Relaxed crystal structures

Pd2BeI (P4/nmm), relaxed in r2SCAN+rVV10:
{"group": "P4/nmm", "origin": 1, "cell": {"a": 3.962, "c": 9.522}, "sites": [["Be", "2c", 0, 0.5, -0.0002], ["Pd", "4f", 0, 0, 0.1431], ["I", "2c", 0, 0.5, 0.3573]]}

Be2AsI (Pmmn), relaxed in r2SCAN+rVV10:
{"group": "Pmmn", "origin": 1, "cell": {"a": 3.793, "b": 5.185, "c": 8.736}, "sites": [["Be", "4e", 0, 0.2469, 0.1223], ["As", "2a", 0, 0, 0.906], ["I", "2a", 0, 0, 0.3549]]}

Ni2SeI (Pmmn), relaxed in r2SCAN+rVV10:
{"group": "Pmmn", "origin": 1, "cell": {"a": 3.927, "b": 5.209, "c": 8.198}, "sites": [["Ni", "4e", 0, 0.2484, 0.11], ["Se", "2a", 0, 0, 0.8751], ["I", "2a", 0, 0, 0.3728]]}

Be2AsI (C2/m), relaxed in r2SCAN+rVV10:
{"group": "C2/m", "cell": {"a": 12.265, "b": 3.798, "c": 7.801, "beta": 97.93}, "sites": [["Be", "4i", 0.0551, 0, 0.1687], ["Be", "4i", 0.6887, 0, 0.0457], ["As", "4i", 0.125, 0, 0.9168], ["I", "4i", 0.6222, 0, 0.3612]]}

Be2PI (Pmmn), relaxed in r2SCAN+rVV10:
{"group": "Pmmn", "origin": 1, "cell": {"a": 3.682, "b": 5.021, "c": 8.839}, "sites": [["Be", "4e", 0, 0.252, 0.1163], ["P", "2a", 0, 0, 0.9149], ["I", "2a", 0, 0, 0.3477]]}

Pt2BeI (P4/nmm), relaxed in r2SCAN+rVV10:
{"group": "P4/nmm", "origin": 1, "cell": {"a": 3.93, "c": 9.682}, "sites": [["Be", "2c", 0, 0.5, -0.0008], ["Pt", "4f", 0, 0, 0.1424], ["I", "2c", 0, 0.5, 0.3636]]}
